Relaxed surfaces of Mn2Ge3O8 (C2/m)

Miller indices refer to the conventional cell with roughly a = 10.6 Å, b = 5.9 Å, c = 5.0 Å, beta = 108.9°. A slab's termination, or an adsorbate's site, needn't be the most stable one. Unless it was free, the lattice is the bulk crystal's, which may come from another functional.

A (100) slab with OH added as an adsorbate (12 Ge, 1 H, 8 Mn and 33 O atoms, net moment 1 μB), relaxed in r2SCAN+U with the first 16 atoms held:
54
Lattice="5.771 0 0 0 9.7614 0 0 0 23.5715" pbc="T T F"
Mn 5.767 1.774 6.362
Mn 5.767 6.655 6.36
O 5.768 4.771 6.928
O 5.768 9.651 6.928
O 1.601 2.618 7.047
O 4.163 2.619 7.047
O 1.6 7.498 7.047
O 4.162 7.5 7.047
O 2.882 0.136 7.083
O 2.882 5.017 7.082
Ge 1.397 4.172 8.04
Ge 4.366 4.173 8.04
Ge 1.396 9.052 8.041
Ge 4.366 9.053 8.04
Ge 2.882 1.729 8.071
Ge 2.881 6.609 8.07
O 1.569 0.837 9.12
O 4.193 0.837 9.118
O 2.881 3.362 9.074
O 5.767 3.515 9.084
O 1.569 5.717 9.115
O 4.194 5.718 9.113
O 2.88 8.244 9.075
O 5.765 8.401 9.082
Mn 5.763 1.75 10.24
Mn 0 6.639 10.233
Mn 2.877 0.012 10.842
Mn 2.884 4.888 10.839
O 1.306 5.813 11.94
O 4.475 5.82 11.926
O 1.296 0.931 11.968
O 4.454 0.927 11.966
O 2.87 3.11 11.977
O 5.743 3.295 12.026
O 2.887 8.011 11.998
O 0.002 8.17 12.009
Ge 5.763 0.033 13.023
Ge 1.477 2.473 13.039
Ge 4.262 2.476 13.035
Ge 5.762 4.932 12.99
Ge 1.493 7.346 13.034
Ge 4.292 7.35 13.024
O 5.751 1.649 14.001
O 1.301 4.045 14.008
O 4.382 4.098 14.006
O 0.008 6.505 13.99
O 1.293 8.899 14.035
O 4.479 8.899 14.036
O 2.873 1.872 14.149
O 2.913 6.677 14.098
Mn 2.885 9.751 14.766
Mn 2.85 4.873 14.855
O 2.077 5.278 16.41
H 1.14 5.495 16.365

A (100) slab with OH added as an adsorbate (12 Ge, 1 H, 8 Mn and 33 O atoms, net moment 1 μB), relaxed in r2SCAN+U with the first 16 atoms held:
54
Lattice="5.771 0 0 0 9.7614 0 0 0 23.5715" pbc="T T F"
Mn 5.767 1.774 6.362
Mn 5.767 6.655 6.36
O 5.768 4.771 6.928
O 5.768 9.651 6.928
O 1.601 2.618 7.047
O 4.163 2.619 7.047
O 1.6 7.498 7.047
O 4.162 7.5 7.047
O 2.882 0.136 7.083
O 2.882 5.017 7.082
Ge 1.397 4.172 8.04
Ge 4.366 4.173 8.04
Ge 1.396 9.052 8.041
Ge 4.366 9.053 8.04
Ge 2.882 1.729 8.071
Ge 2.881 6.609 8.07
O 1.569 0.837 9.12
O 4.193 0.837 9.117
O 2.881 3.362 9.074
O 5.767 3.515 9.083
O 1.569 5.717 9.114
O 4.194 5.718 9.112
O 2.88 8.243 9.075
O 5.766 8.4 9.081
Mn 5.763 1.75 10.241
Mn 5.77 6.639 10.234
Mn 2.875 0.011 10.843
Mn 2.882 4.887 10.838
O 1.305 5.811 11.941
O 4.473 5.818 11.925
O 1.294 0.931 11.969
O 4.451 0.926 11.966
O 2.867 3.11 11.979
O 5.741 3.294 12.028
O 2.883 8.01 12
O 0 8.169 12.009
Ge 5.761 0.033 13.023
Ge 1.475 2.472 13.041
Ge 4.259 2.474 13.034
Ge 5.761 4.93 12.99
Ge 1.49 7.344 13.037
Ge 4.29 7.349 13.024
O 5.748 1.647 14.001
O 1.297 4.044 14.013
O 4.38 4.097 14.006
O 0.004 6.505 13.988
O 1.29 8.9 14.036
O 4.476 8.899 14.035
O 2.871 1.869 14.149
O 2.911 6.677 14.101
Mn 2.883 9.748 14.767
Mn 2.852 4.872 14.86
H 1.123 5.345 16.416
O 2.083 5.266 16.424

A (100) slab with O added as an adsorbate (12 Ge, 8 Mn and 33 O atoms), relaxed in r2SCAN+U with the first 16 atoms held:
53
Lattice="5.771 0 0 0 9.7614 0 0 0 23.5715" pbc="T T F"
Mn 5.767 1.774 6.362
Mn 5.767 6.655 6.36
O 5.768 4.771 6.928
O 5.768 9.651 6.928
O 1.601 2.618 7.047
O 4.163 2.619 7.047
O 1.6 7.498 7.047
O 4.162 7.5 7.047
O 2.882 0.136 7.083
O 2.882 5.017 7.082
Ge 1.397 4.172 8.04
Ge 4.366 4.173 8.04
Ge 1.396 9.052 8.041
Ge 4.366 9.053 8.04
Ge 2.882 1.729 8.071
Ge 2.881 6.609 8.07
O 1.568 0.836 9.115
O 4.194 0.838 9.118
O 2.88 3.362 9.075
O 5.767 3.519 9.08
O 1.568 5.716 9.12
O 4.192 5.718 9.113
O 2.882 8.242 9.075
O 5.767 8.394 9.083
Mn 5.759 1.765 10.242
Mn 5.754 6.629 10.237
Mn 2.871 0 10.841
Mn 2.838 4.867 10.839
O 1.282 0.933 11.926
O 4.412 5.773 11.947
O 4.43 0.908 11.974
O 2.862 3.116 12.001
O 5.741 3.271 12.012
O 1.251 5.82 11.954
O 2.836 8.001 12.006
O 5.67 8.17 12.031
Ge 0.008 0.057 12.978
Ge 1.461 2.473 13.042
Ge 5.731 4.894 13.01
Ge 4.216 7.287 13.017
Ge 4.241 2.443 13.068
Ge 1.43 7.352 13.06
O 5.753 1.619 13.991
O 1.255 4.035 14.031
O 4.45 4.01 14.041
O 5.699 6.506 13.991
O 1.225 8.915 14.018
O 4.357 8.948 14.012
O 2.831 1.836 14.143
O 2.828 6.719 14.133
Mn 2.857 4.852 14.776
Mn 2.685 0.03 15.054
O 4.404 8.941 15.49

A (100) slab with O added as an adsorbate (12 Ge, 8 Mn and 33 O atoms, net moment 2 μB), relaxed in r2SCAN+U with the first 16 atoms held:
53
Lattice="5.771 0 0 0 9.7614 0 0 0 23.5715" pbc="T T F"
Mn 5.767 1.774 6.362
Mn 5.767 6.655 6.36
O 5.768 4.771 6.928
O 5.768 9.651 6.928
O 1.601 2.618 7.047
O 4.163 2.619 7.047
O 1.6 7.498 7.047
O 4.162 7.5 7.047
O 2.882 0.136 7.083
O 2.882 5.017 7.082
Ge 1.397 4.172 8.04
Ge 4.366 4.173 8.04
Ge 1.396 9.052 8.041
Ge 4.366 9.053 8.04
Ge 2.882 1.729 8.071
Ge 2.881 6.609 8.07
O 1.568 0.836 9.113
O 4.193 0.837 9.111
O 2.881 3.363 9.077
O 5.766 3.519 9.08
O 1.57 5.717 9.12
O 4.192 5.718 9.12
O 2.88 8.244 9.074
O 5.765 8.395 9.084
Mn 5.763 1.757 10.23
Mn 5.767 6.63 10.245
Mn 2.874 0.003 10.837
Mn 2.882 4.894 10.847
O 1.285 0.938 11.923
O 4.457 0.939 11.924
O 2.875 3.124 12.01
O 5.76 3.295 12.009
O 1.299 5.803 11.967
O 4.46 5.811 11.977
O 2.883 7.99 11.976
O 0.01 8.174 12.034
Ge 5.754 0.054 12.989
Ge 1.466 2.464 13.023
Ge 4.277 2.462 13.028
Ge 5.762 4.912 13.031
Ge 1.492 7.35 13.032
Ge 4.273 7.358 13.05
O 5.758 1.629 13.977
O 1.29 4.01 14.04
O 4.456 4.01 14.041
O 0.003 6.53 14.004
O 1.358 8.976 14.004
O 4.436 8.953 14
O 2.865 1.729 14.088
O 2.876 6.749 14.141
Mn 2.873 4.883 14.79
Mn 2.858 9.734 14.85
O 3.226 9.441 16.375

A (100) slab with O2H added as an adsorbate (12 Ge, 1 H, 8 Mn and 34 O atoms, net moment 1 μB), relaxed in r2SCAN+U with the first 16 atoms held:
55
Lattice="5.771 0 0 0 9.7614 0 0 0 23.5715" pbc="T T F"
Mn 5.767 1.774 6.362
Mn 5.767 6.655 6.36
O 5.768 4.771 6.928
O 5.768 9.651 6.928
O 1.601 2.618 7.047
O 4.163 2.619 7.047
O 1.6 7.498 7.047
O 4.162 7.5 7.047
O 2.882 0.136 7.083
O 2.882 5.017 7.082
Ge 1.397 4.172 8.04
Ge 4.366 4.173 8.04
Ge 1.396 9.052 8.041
Ge 4.366 9.053 8.04
Ge 2.882 1.729 8.071
Ge 2.881 6.609 8.07
O 1.568 0.836 9.113
O 4.193 0.837 9.112
O 2.881 3.363 9.076
O 5.766 3.519 9.08
O 1.57 5.717 9.119
O 4.193 5.718 9.12
O 2.879 8.243 9.074
O 5.765 8.396 9.083
Mn 5.764 1.757 10.229
Mn 5.77 6.632 10.246
Mn 2.875 0.005 10.837
Mn 2.886 4.896 10.846
O 1.289 0.936 11.928
O 4.461 0.937 11.924
O 2.877 3.128 12.007
O 5.762 3.292 12.009
O 1.308 5.803 11.971
O 4.464 5.813 11.977
O 2.891 8.001 11.984
O 0.027 8.168 12.022
Ge 5.755 0.046 12.986
Ge 1.469 2.463 13.019
Ge 4.277 2.459 13.025
Ge 5.766 4.914 13.027
Ge 1.499 7.357 13.034
Ge 4.283 7.366 13.053
O 5.758 1.625 13.983
O 1.286 4.006 14.042
O 4.465 4.006 14.041
O 0.008 6.524 14.008
O 4.46 8.947 14.004
O 1.328 8.965 14.027
O 2.864 1.747 14.089
O 2.882 6.746 14.135
Mn 2.875 4.881 14.755
Mn 2.812 0 14.892
H 4.74 9.361 16.335
O 2.931 8.783 16.467
O 3.923 0.052 16.629

A (100) slab with O2H added as an adsorbate (12 Ge, 1 H, 8 Mn and 34 O atoms, net moment 1 μB), relaxed in r2SCAN+U with the first 16 atoms held:
55
Lattice="5.771 0 0 0 9.7614 0 0 0 23.5715" pbc="T T F"
Mn 5.767 1.774 6.362
Mn 5.767 6.655 6.36
O 5.768 4.771 6.928
O 5.768 9.651 6.928
O 1.601 2.618 7.047
O 4.163 2.619 7.047
O 1.6 7.498 7.047
O 4.162 7.5 7.047
O 2.882 0.136 7.083
O 2.882 5.017 7.082
Ge 1.397 4.172 8.04
Ge 4.366 4.173 8.04
Ge 1.396 9.052 8.041
Ge 4.366 9.053 8.04
Ge 2.882 1.729 8.071
Ge 2.881 6.609 8.07
O 1.569 0.837 9.118
O 4.194 0.838 9.118
O 2.88 3.362 9.074
O 5.766 3.515 9.082
O 1.569 5.717 9.115
O 4.192 5.717 9.115
O 2.88 8.244 9.074
O 5.765 8.399 9.082
Mn 0 1.751 10.242
Mn 5.763 6.635 10.234
Mn 2.881 0.013 10.838
Mn 2.876 4.881 10.842
O 1.283 5.813 11.934
O 4.458 5.804 11.949
O 1.306 0.918 11.967
O 4.464 0.918 11.966
O 2.89 3.1 11.975
O 0.016 3.283 12.02
O 2.875 8.007 11.985
O 5.76 8.156 12.013
Ge 5.767 0.026 13.022
Ge 1.495 2.47 13.036
Ge 4.281 2.461 13.036
Ge 5.77 4.915 12.997
Ge 1.475 7.346 13.019
Ge 4.26 7.341 13.028
O 0.004 1.636 14
O 4.459 4.028 14.006
O 1.363 4.078 14.009
O 5.75 6.498 14.004
O 1.281 8.891 14.036
O 4.467 8.89 14.034
O 2.884 1.862 14.148
O 2.846 6.682 14.092
Mn 2.874 9.745 14.766
Mn 2.922 4.849 14.866
H 5.448 6.057 15.89
O 3.757 5.463 16.391
O 5.138 5.366 16.514

A (100) slab with O2H added as an adsorbate (12 Ge, 1 H, 8 Mn and 34 O atoms, net moment 1 μB), relaxed in r2SCAN+U with the first 16 atoms held:
55
Lattice="5.771 0 0 0 9.7614 0 0 0 23.5715" pbc="T T F"
Mn 5.767 1.774 6.362
Mn 5.767 6.655 6.36
O 5.768 4.771 6.928
O 5.768 9.651 6.928
O 1.601 2.618 7.047
O 4.163 2.619 7.047
O 1.6 7.498 7.047
O 4.162 7.5 7.047
O 2.882 0.136 7.083
O 2.882 5.017 7.082
Ge 1.397 4.172 8.04
Ge 4.366 4.173 8.04
Ge 1.396 9.052 8.041
Ge 4.366 9.053 8.04
Ge 2.882 1.729 8.071
Ge 2.881 6.609 8.07
O 1.57 0.836 9.119
O 4.193 0.837 9.118
O 2.88 3.362 9.073
O 5.766 3.513 9.083
O 1.568 5.717 9.116
O 4.195 5.719 9.112
O 2.88 8.244 9.075
O 5.766 8.401 9.082
Mn 5.767 1.746 10.235
Mn 5.768 6.642 10.242
Mn 2.878 0.001 10.84
Mn 2.88 4.89 10.839
O 1.302 5.811 11.947
O 4.468 5.815 11.928
O 1.3 0.92 11.968
O 4.455 0.92 11.966
O 2.874 3.103 11.967
O 5.766 3.293 12.025
O 2.877 8.014 12.006
O 5.765 8.165 12.02
Ge 5.763 0.024 13.024
Ge 1.481 2.469 13.027
Ge 4.27 2.47 13.022
Ge 5.761 4.933 12.993
Ge 4.275 7.341 13.036
Ge 1.492 7.336 13.054
O 5.759 1.644 13.995
O 1.321 4.049 14.015
O 4.403 4.067 13.989
O 5.761 6.501 13.994
O 1.28 8.896 14.05
O 4.475 8.897 14.049
O 2.876 1.882 14.146
O 2.897 6.675 14.112
Mn 2.876 0.001 14.734
Mn 2.861 4.765 14.889
O 2.162 5.286 16.53
H 3.704 6.427 16.506
O 3.578 5.477 16.687

A (100) slab with O2H added as an adsorbate (12 Ge, 1 H, 8 Mn and 34 O atoms, net moment 1 μB), relaxed in r2SCAN+U with the first 16 atoms held:
55
Lattice="5.771 0 0 0 9.7614 0 0 0 23.5715" pbc="T T F"
Mn 5.767 1.774 6.362
Mn 5.767 6.655 6.36
O 5.768 4.771 6.928
O 5.768 9.651 6.928
O 1.601 2.618 7.047
O 4.163 2.619 7.047
O 1.6 7.498 7.047
O 4.162 7.5 7.047
O 2.882 0.136 7.083
O 2.882 5.017 7.082
Ge 1.397 4.172 8.04
Ge 4.366 4.173 8.04
Ge 1.396 9.052 8.041
Ge 4.366 9.053 8.04
Ge 2.882 1.729 8.071
Ge 2.881 6.609 8.07
O 1.568 0.838 9.119
O 4.193 0.838 9.118
O 2.881 3.362 9.074
O 5.767 3.516 9.083
O 1.571 5.716 9.116
O 4.192 5.717 9.115
O 2.88 8.244 9.073
O 5.765 8.398 9.081
Mn 5.761 1.753 10.246
Mn 5.769 6.629 10.229
Mn 2.877 0.021 10.837
Mn 2.884 4.876 10.843
O 1.301 5.802 11.946
O 4.478 5.809 11.936
O 1.292 0.923 11.966
O 4.451 0.918 11.969
O 2.87 3.098 11.981
O 5.737 3.283 12.029
O 2.889 8.007 11.975
O 0.001 8.158 12.002
Ge 5.761 0.029 13.02
Ge 1.477 2.462 13.043
Ge 4.259 2.469 13.048
Ge 5.758 4.911 13.01
Ge 1.497 7.342 13.007
Ge 4.291 7.347 13.006
O 5.751 1.632 14.006
O 1.299 4.027 14.008
O 4.385 4.08 14.023
O 0.01 6.502 14.001
O 1.289 8.885 14.024
O 4.478 8.886 14.031
O 2.917 6.684 14.08
O 2.87 1.848 14.151
Mn 2.881 9.728 14.775
Mn 2.838 4.902 14.864
H 0.657 6.742 15.85
O 1.851 5.405 16.345
O 1.432 6.728 16.455

A (100) slab with O2H added as an adsorbate (12 Ge, 1 H, 8 Mn and 34 O atoms, net moment 1 μB), relaxed in r2SCAN+U with the first 16 atoms held:
55
Lattice="5.771 0 0 0 9.7614 0 0 0 23.5715" pbc="T T F"
Mn 5.767 1.774 6.362
Mn 5.767 6.655 6.36
O 5.768 4.771 6.928
O 5.768 9.651 6.928
O 1.601 2.618 7.047
O 4.163 2.619 7.047
O 1.6 7.498 7.047
O 4.162 7.5 7.047
O 2.882 0.136 7.083
O 2.882 5.017 7.082
Ge 1.397 4.172 8.04
Ge 4.366 4.173 8.04
Ge 1.396 9.052 8.041
Ge 4.366 9.053 8.04
Ge 2.882 1.729 8.071
Ge 2.881 6.609 8.07
O 1.57 0.836 9.12
O 4.193 0.837 9.12
O 2.88 3.362 9.073
O 5.766 3.515 9.082
O 1.568 5.717 9.112
O 4.192 5.718 9.113
O 2.88 8.243 9.077
O 5.765 8.399 9.08
Mn 0.002 1.753 10.243
Mn 5.763 6.635 10.231
Mn 2.887 0.012 10.844
Mn 2.875 4.885 10.839
O 1.288 5.815 11.927
O 4.455 5.81 11.938
O 1.314 0.923 11.975
O 4.468 0.93 11.973
O 2.894 3.107 11.972
O 0.028 3.285 12.017
O 2.878 8.006 12.009
O 5.761 8.172 12.003
Ge 5.768 0.034 13.025
Ge 1.504 2.479 13.035
Ge 4.287 2.483 13.035
Ge 5.762 4.922 12.998
Ge 1.462 7.345 13.016
Ge 4.279 7.339 13.03
O 0.011 1.646 14.009
O 4.462 4.046 14.004
O 1.363 4.089 14.008
O 5.759 6.508 13.978
O 1.278 8.89 14.036
O 4.469 8.891 14.035
O 2.894 1.87 14.148
O 2.85 6.667 14.11
Mn 2.872 9.748 14.741
Mn 2.836 4.929 14.897
H 4.25 3.466 16.218
O 3.757 5.283 16.465
O 3.446 3.886 16.586

A (100) slab (12 Ge, 8 Mn and 32 O atoms), relaxed in r2SCAN+U with the first 16 atoms held:
52
Lattice="5.771 0 0 0 9.7614 0 0 0 23.5715" pbc="T T F"
Mn 5.767 1.774 6.362
Mn 5.767 6.655 6.36
O 5.768 4.771 6.928
O 5.768 9.651 6.928
O 1.601 2.618 7.047
O 4.163 2.619 7.047
O 1.6 7.498 7.047
O 4.162 7.5 7.047
O 2.882 0.136 7.083
O 2.882 5.017 7.082
Ge 1.397 4.172 8.04
Ge 4.366 4.173 8.04
Ge 1.396 9.052 8.041
Ge 4.366 9.053 8.04
Ge 2.882 1.729 8.071
Ge 2.881 6.609 8.07
O 1.569 0.836 9.117
O 4.193 0.837 9.117
O 2.88 3.362 9.075
O 5.766 3.516 9.08
O 1.569 5.717 9.118
O 4.193 5.718 9.117
O 2.88 8.243 9.075
O 5.765 8.397 9.081
Mn 5.767 1.754 10.241
Mn 5.767 6.633 10.241
Mn 2.881 4.876 10.837
Mn 2.881 9.757 10.836
O 1.308 0.913 11.961
O 4.455 0.912 11.961
O 2.882 3.114 11.997
O 5.767 3.268 12.003
O 1.308 5.794 11.961
O 4.454 5.793 11.962
O 2.882 7.995 11.998
O 5.767 8.149 12.003
Ge 5.766 0.021 13.007
Ge 1.48 2.459 13.036
Ge 4.281 2.457 13.038
Ge 5.766 4.901 13.008
Ge 1.48 7.339 13.036
Ge 4.282 7.339 13.038
O 5.766 1.613 13.995
O 1.276 4.011 14.031
O 4.485 4.01 14.032
O 5.766 6.493 13.996
O 1.275 8.893 14.031
O 4.486 8.892 14.032
O 2.88 1.859 14.148
O 2.88 6.741 14.15
Mn 2.88 4.856 14.716
Mn 2.88 9.736 14.716

A (31-1) slab (24 Ge, 16 Mn and 64 O atoms), relaxed in r2SCAN+U:
104
Lattice="9.8587 0 0 -1.4619 10.0174 0 0 0 24.9077" pbc="T T F"
O 3.101 3.331 7.118
O 7.299 8.34 7.118
O 1.814 0.809 7.269
O 6.012 5.817 7.269
O 5.329 1.924 7.578
O -0.331 6.933 7.578
Ge 3.379 1.607 7.657
Ge 7.578 6.616 7.657
O 8.258 4.882 7.933
O 2.597 9.89 7.933
Mn 6.16 3.857 8.095
Mn 0.5 8.865 8.095
Ge 5.754 0.333 8.347
Mn 0.286 1.599 8.342
Ge 0.094 5.342 8.347
Mn 4.485 6.608 8.342
O 7.7 0.784 8.464
O 2.039 5.793 8.464
O 0.77 3.641 8.59
O 4.968 8.65 8.59
Ge 2.667 3.958 8.752
Ge 6.865 8.966 8.752
O 4.391 4.59 9.203
O -1.269 9.599 9.203
O 2.981 2.21 9.371
O 7.179 7.219 9.371
O 7.012 3.15 9.939
O 1.352 8.159 9.939
O 5.713 0.69 10.131
O 0.053 5.699 10.131
Ge 7.476 1.41 10.344
Ge 1.816 6.419 10.344
O 9.34 1.734 10.443
O 3.68 6.742 10.443
O 2.357 4.584 10.724
O 6.556 9.593 10.724
Ge 4.191 4.988 11.036
Ge 8.389 9.997 11.036
Mn 3.918 1.432 11.067
Mn 0.267 3.627 11.076
Mn 8.116 6.44 11.067
Mn 4.465 8.636 11.076
O 1.82 0.465 11.332
O 6.019 5.473 11.332
O 4.78 3.293 11.618
O -0.88 8.302 11.618
Ge 6.639 3.643 11.69
Ge 0.978 8.652 11.69
O 8.359 4.34 12.034
O 2.698 9.348 12.034
O 7.082 1.895 12.098
O 1.422 6.904 12.098
O 1.087 2.846 12.81
O 5.286 7.854 12.81
O 9.67 0.401 12.874
O 4.009 5.409 12.874
Ge 1.531 1.098 13.218
Ge 5.729 6.106 13.218
O 3.39 1.447 13.29
O 7.588 6.456 13.29
O 6.349 4.276 13.576
O 0.689 9.285 13.576
Mn 7.903 1.114 13.832
Mn 4.252 3.309 13.841
Mn 2.243 6.122 13.832
Mn 8.45 8.318 13.841
Ge 8.177 4.761 13.872
Ge 2.517 9.769 13.872
O 5.812 0.156 14.184
O 0.152 5.165 14.184
O 8.688 3.007 14.464
O 3.028 8.015 14.464
Ge 0.693 3.33 14.564
Ge 4.892 8.339 14.564
O 2.456 4.05 14.777
O 6.655 9.059 14.777
O 1.157 1.591 14.969
O 5.356 6.599 14.969
O 5.189 2.53 15.536
O -0.471 7.539 15.536
O 3.778 0.15 15.705
O 7.977 5.159 15.705
Ge 5.503 0.783 16.156
Ge -0.158 5.792 16.156
O 7.4 1.099 16.318
O 1.739 6.108 16.318
O 0.47 3.956 16.444
O 4.668 8.965 16.444
Mn 7.883 3.142 16.565
Ge 2.416 4.407 16.561
Mn 2.223 8.15 16.565
Ge 6.614 9.416 16.561
Mn 2.009 0.884 16.812
Mn 6.208 5.893 16.812
O 4.11 4.868 16.975
O 8.309 9.876 16.975
O 2.841 2.816 17.329
Ge 4.79 3.134 17.251
O 7.039 7.825 17.329
Ge -0.87 8.142 17.251
O 6.356 3.932 17.639
O 0.696 8.94 17.639
O 5.069 1.409 17.79
O -0.592 6.418 17.79

A (111) slab (24 Ge, 16 Mn and 64 O atoms), relaxed in r2SCAN+U:
104
Lattice="5.9897 0 0 -2.7248 14.8688 0 0 0 26.8428" pbc="T T F"
O 5.557 1.187 7.213
O 4.195 8.621 7.213
O 3.933 5.747 7.963
O 2.571 13.182 7.963
O 0.431 7.247 8.165
O -0.932 14.681 8.165
Ge -0.382 2.567 8.269
Ge -1.744 10.002 8.268
Mn 1.78 5.8 8.414
Mn 0.418 13.234 8.414
O 0.187 4.246 8.508
Ge -1.316 7.363 8.523
O -1.175 11.68 8.508
Ge -2.678 14.797 8.523
O 3.937 3.065 8.629
O 2.575 10.499 8.629
Mn 2.681 1.431 9.219
Mn 1.319 8.865 9.219
O 4.292 0.123 9.447
Ge 4.492 4.704 9.382
O 2.93 7.557 9.447
Ge 3.13 12.139 9.382
O 0.517 1.676 9.524
O -0.846 9.11 9.524
O 2.751 4.977 10.27
O -1.035 6.355 10.261
O 1.389 12.412 10.27
O -2.397 13.789 10.261
O 4.929 3.861 11.042
O 3.567 11.295 11.042
Ge 3.22 6.768 11.094
Ge 1.858 14.202 11.095
O 2.68 2.268 11.183
O 1.317 9.702 11.183
Mn 0.388 2.332 11.535
Mn -0.974 9.767 11.535
O 1.47 7.054 11.705
O 0.108 14.488 11.705
Ge 3.199 3.963 11.829
Ge 1.837 11.398 11.829
O 4.968 0.884 12.031
O 3.605 8.318 12.031
Mn 0.008 5.63 12.223
Mn -1.354 13.064 12.223
O 3.733 5.638 12.533
O 2.37 13.072 12.533
Ge 3.228 1.183 12.606
O 1.44 4.066 12.553
Ge 1.866 8.617 12.606
O 0.077 11.5 12.553
O 1.436 1.5 13.423
O 3.566 2.977 13.42
O 0.073 8.934 13.423
O 2.203 10.412 13.42
Ge 1.773 3.294 14.237
Ge 0.411 10.728 14.237
O 3.562 0.411 14.29
O -0.094 6.273 14.31
O 2.199 7.845 14.29
O -1.456 13.707 14.31
Mn 3.631 6.281 14.62
Mn 2.268 13.716 14.62
O 0.034 3.593 14.812
O -1.329 11.027 14.812
Ge 1.802 0.513 15.014
Ge 0.44 7.948 15.014
O 2.169 4.857 15.137
O 0.806 12.292 15.137
Mn 4.613 2.144 15.308
Mn 3.251 9.579 15.308
O 2.322 2.209 15.66
Ge 0.419 5.144 15.748
O 0.959 9.643 15.66
Ge -0.943 12.578 15.748
O 0.072 0.616 15.801
O -1.29 8.05 15.801
O 4.674 5.556 16.582
O 0.888 6.934 16.573
O 3.312 12.99 16.582
O -0.475 14.368 16.573
O 4.485 2.801 17.319
O 3.122 10.235 17.319
O 0.709 4.354 17.396
O -0.653 11.788 17.396
Ge -0.853 7.207 17.46
Ge -2.215 14.641 17.46
Mn 2.32 3.046 17.624
Mn 0.958 10.48 17.624
O 1.064 1.412 18.214
O -0.299 8.846 18.214
O 4.814 0.231 18.334
Ge 4.955 4.549 18.32
O 3.452 7.665 18.334
Ge 3.592 11.983 18.32
Mn 1.859 6.111 18.428
Mn 0.496 13.546 18.428
Ge 5.383 1.909 18.574
Ge 4.021 9.344 18.574
O 3.208 4.664 18.678
O 1.846 12.098 18.678
O -0.294 6.164 18.88
O -1.657 13.598 18.88
O -0.556 3.29 19.63
O -1.918 10.725 19.63

A (100) slab (18 Ge, 12 Mn and 48 O atoms), relaxed in r2SCAN+U:
78
Lattice="5.771 0 0 0 9.7614 0 0 0 28.5236" pbc="T T F"
Mn 0 1.771 7.606
Mn 0 6.652 7.606
O 0 4.77 8.181
O 0 9.651 8.181
O 2.886 0.137 8.332
O 1.603 2.618 8.294
O 4.168 2.618 8.294
O 2.886 5.017 8.332
O 1.603 7.499 8.294
O 4.168 7.499 8.294
Ge 2.886 1.728 9.316
Ge 1.401 4.17 9.291
Ge 4.37 4.17 9.291
Ge 2.886 6.609 9.316
Ge 1.401 9.051 9.291
Ge 4.37 9.051 9.291
O 2.886 3.361 10.321
O 0 3.516 10.332
O 2.886 8.241 10.321
O 0 8.396 10.332
O 1.575 0.836 10.367
O 4.196 0.836 10.367
O 1.575 5.717 10.367
O 4.196 5.717 10.367
Mn 0 1.746 11.487
Mn 0 6.626 11.487
Mn 2.886 0.007 12.09
Mn 2.886 4.888 12.09
O 1.292 0.896 13.207
O 4.479 0.896 13.207
O 2.886 3.111 13.206
O 1.292 5.777 13.207
O 4.479 5.777 13.207
O 2.886 7.992 13.206
O 0 3.256 13.261
O 0 8.136 13.261
Ge 0 0 14.262
Ge 1.518 2.44 14.262
Ge 4.253 2.44 14.262
Ge 0 4.881 14.262
Ge 1.518 7.321 14.262
Ge 4.253 7.321 14.262
O 0 1.625 15.262
O 2.886 1.77 15.318
O 1.292 3.985 15.316
O 4.479 3.985 15.316
O 0 6.506 15.262
O 2.886 6.65 15.318
O 1.292 8.866 15.316
O 4.479 8.866 15.316
Mn 2.886 4.873 16.434
Mn 2.886 9.754 16.434
Mn 0 3.135 17.037
Mn 0 8.016 17.037
O 0 1.365 18.191
O 2.886 1.52 18.203
O 1.575 4.044 18.157
O 4.196 4.044 18.157
O 0 6.246 18.191
O 2.886 6.401 18.203
O 1.575 8.925 18.157
O 4.196 8.925 18.157
Ge 1.401 0.711 19.232
Ge 4.37 0.711 19.232
Ge 2.886 3.152 19.207
Ge 1.401 5.591 19.232
Ge 4.37 5.591 19.232
Ge 2.886 8.033 19.207
O 1.603 2.263 20.23
O 4.168 2.263 20.23
O 2.886 4.744 20.192
O 1.603 7.144 20.23
O 4.168 7.144 20.23
O 2.886 9.625 20.192
O 0 0.11 20.343
O 0 4.991 20.342
Mn 0 3.11 20.918
Mn 0 7.991 20.918

A (22-1) slab (18 Ge, 12 Mn and 48 O atoms), relaxed in r2SCAN+U:
78
Lattice="5.9897 0 0 -0.374 9.8516 0 0 0 27.4427" pbc="T T F"
O 5.308 6.914 6.976
O 1.322 8.967 6.975
O 3.403 1.911 7.212
Mn 5.388 2.247 7.415
O 4.458 4.252 7.378
Ge -0.119 8.447 7.674
Ge 2.848 3.445 7.93
Ge 4.046 5.974 7.891
O 2.326 5.241 7.965
Mn 2.726 9.818 8.14
O 5.381 0.154 8.18
O 1.07 2.901 8.305
O 3.381 7.61 8.519
Mn 1.043 5.982 9.496
O -0.009 8.092 9.524
O 4.776 5.788 9.592
O 3.143 3.094 9.709
O 1.741 0.674 9.764
Ge 5.986 0.026 10.1
Ge 1.436 2.505 10.09
Ge 4.037 7.45 10.218
O 3.905 9.277 10.495
O 5.636 1.833 10.576
O 0.885 4.215 10.715
O 2.369 6.887 10.814
Mn 4.635 4.007 10.859
Mn 2.807 0.134 11.834
O 0.166 9.713 11.931
O 1.762 2.215 12.02
O 4.573 7.047 11.968
O 3.181 4.684 12.247
Ge 1.428 4.024 12.525
Ge 2.878 6.527 12.52
Ge -0.025 1.536 12.583
O 5.652 3.374 12.824
O 1.044 5.823 13.042
O 4.242 1.063 13.077
O 2.317 8.245 13.11
Mn 0.034 7.969 13.181
O 1.94 3.838 14.328
Mn 4.222 4.115 14.258
O 0.388 1.169 14.362
O 3.213 6.26 14.396
O 4.594 8.709 14.614
Ge 4.656 0.696 14.855
Ge 1.379 5.556 14.919
Ge 2.829 8.059 14.913
O 1.075 7.399 15.192
O 2.869 0.016 15.418
O 4.091 2.37 15.508
O 5.674 5.037 15.47
Mn 1.824 2.097 15.605
O 1.888 5.197 16.625
Mn 5.612 8.076 16.58
O 3.372 7.868 16.724
O 4.985 0.398 16.862
O 0.352 2.806 16.944
Ge 0.22 4.634 17.221
Ge 4.635 2.206 17.338
Ge 2.821 9.578 17.348
O 2.889 1.558 17.674
O 1.113 8.989 17.729
O 5.471 6.295 17.847
O 4.265 3.991 17.914
Mn 3.214 6.101 17.943
O 0.876 4.474 18.92
O 3.186 9.182 19.134
O 5.239 2.078 19.258
Mn 1.531 2.265 19.298
Ge 0.211 6.109 19.547
O 1.931 6.842 19.474
Ge 1.409 8.639 19.508
Ge 4.375 3.637 19.764
Mn 4.859 9.837 20.023
O -0.201 7.831 20.061
O 1.228 0.321 20.226
O 2.935 3.117 20.463
O 4.938 5.169 20.462
